Relaxed surfaces of Sn2ZnO5 (Cmcm)

Miller indices refer to the conventional cell with roughly a = 3.9 Å, b = 10.4 Å, c = 10.2 Å. A slab's termination, or an adsorbate's site, needn't be the most stable one. Unless it was free, the lattice is the bulk crystal's, which may come from another functional.

A (110) slab (30 O, 12 Sn and 6 Zn atoms), relaxed in r2SCAN with the first 16 atoms held:
48
Lattice="5.5256 0 0 0 10.2799 0 0 0 23.8995" pbc="T T F"
O 5.279 0.617 10.818
O 5.279 4.522 10.818
O 0.552 7.71 11.123
Zn 0.962 2.57 11.279
Sn 1.402 5.829 11.447
Sn 1.402 9.591 11.447
O 2.226 1.166 11.761
O 2.226 3.973 11.761
O 3.216 6.306 12.138
O 3.216 9.113 12.138
Sn 4.041 0.689 12.453
Sn 4.041 4.451 12.453
Zn 4.48 7.71 12.62
O 4.89 2.57 12.777
O 0.163 5.757 13.081
O 0.163 9.662 13.081
O 1.352 0.632 7.162
O 1.352 4.508 7.162
O 2.103 7.71 7.474
Zn 2.372 2.57 7.753
Sn 2.798 5.805 7.834
Sn 2.798 9.615 7.834
O 3.747 1.176 7.984
O 3.747 3.964 7.984
O 4.662 6.303 8.383
O 4.662 9.117 8.383
Sn 0.013 0.679 8.717
Sn 0.013 4.461 8.717
Zn 0.381 7.71 8.941
O 0.822 2.57 9.135
O 1.589 5.811 9.441
O 1.589 9.609 9.441
O 3.853 0.671 14.459
O 3.853 4.469 14.459
O 4.62 7.71 14.765
Zn 5.061 2.57 14.958
Sn 5.429 5.819 15.182
Sn 5.429 9.601 15.182
O 0.78 1.163 15.516
O 0.78 3.977 15.516
O 1.695 6.316 15.916
O 1.695 9.104 15.916
Sn 2.644 0.665 16.066
Sn 2.644 4.475 16.066
Zn 3.07 7.71 16.147
O 3.34 2.57 16.425
O 4.09 5.772 16.738
O 4.09 9.648 16.738

A (100) slab (60 O, 24 Sn and 12 Zn atoms), relaxed in r2SCAN:
96
Lattice="10.2799 0 0 0 10.3263 0 0 0 24.1214" pbc="T T F"
O 1.165 0.481 6.981
O 3.975 0.481 6.981
O 7.71 2.239 7.016
O 2.57 8.087 7.016
O 6.305 9.845 6.981
O 9.115 9.845 6.981
O 0.65 2.996 7.136
O 4.49 2.996 7.136
O 5.79 7.33 7.136
O 9.63 7.33 7.136
Sn 5.83 1.448 7.211
Sn 9.59 1.448 7.211
Sn 0.69 8.878 7.211
Sn 4.45 8.878 7.211
Zn 2.57 1.842 7.328
Zn 7.71 8.485 7.328
Sn 0.661 3.741 9.035
Sn 4.479 3.741 9.035
O 6.318 4.646 9.026
O 9.102 4.646 9.026
O 1.178 5.68 9.026
O 3.962 5.68 9.026
Sn 5.801 6.585 9.035
Sn 9.619 6.585 9.035
Zn 7.71 3.274 9.101
Zn 2.57 7.052 9.101
O 5.926 1.955 9.155
O 9.494 1.955 9.155
O 2.57 2.832 9.162
O 7.71 7.495 9.162
O 0.786 8.372 9.155
O 4.354 8.372 9.155
O 0.516 3.205 11.021
O 4.624 3.205 11.021
O 5.656 7.122 11.021
O 9.764 7.122 11.021
O 1.158 0.541 11.056
O 3.982 0.541 11.056
Sn 5.841 1.41 11.129
Sn 9.578 1.41 11.129
Zn 2.57 1.874 11.062
Zn 7.71 8.452 11.062
Sn 0.701 8.916 11.129
Sn 4.439 8.916 11.129
O 6.298 9.786 11.056
O 9.122 9.786 11.056
O 7.71 2.31 11.234
O 2.57 8.017 11.234
O 2.57 2.853 12.887
O 7.71 7.473 12.887
Sn 0.701 3.753 12.992
Sn 4.439 3.753 12.992
Sn 5.841 6.573 12.992
Sn 9.578 6.573 12.992
O 5.656 1.959 13.1
O 9.764 1.959 13.1
Zn 7.71 3.289 13.06
O 6.298 4.623 13.065
O 9.122 4.623 13.065
O 1.158 5.704 13.065
O 3.982 5.704 13.065
Zn 2.57 7.038 13.06
O 0.516 8.368 13.1
O 4.624 8.368 13.1
Zn 2.57 1.889 15.02
O 7.71 2.331 14.959
O 0.786 3.208 14.966
O 4.354 3.208 14.966
O 5.926 7.118 14.966
O 9.494 7.118 14.966
O 2.57 7.995 14.959
Zn 7.71 8.437 15.02
O 1.178 0.517 15.095
O 3.962 0.517 15.095
Sn 5.801 1.422 15.086
Sn 9.619 1.422 15.086
Sn 0.661 8.904 15.086
Sn 4.479 8.904 15.086
O 6.318 9.809 15.095
O 9.102 9.809 15.095
Zn 7.71 3.321 16.793
Zn 2.57 7.005 16.793
Sn 0.69 3.715 16.911
Sn 4.45 3.715 16.911
Sn 5.83 6.611 16.911
Sn 9.59 6.611 16.911
O 5.79 2.167 16.985
O 9.63 2.167 16.985
O 0.65 8.159 16.985
O 4.49 8.159 16.985
O 2.57 2.924 17.105
O 6.305 4.682 17.14
O 9.115 4.682 17.14
O 1.165 5.644 17.14
O 3.975 5.644 17.14
O 7.71 7.403 17.105
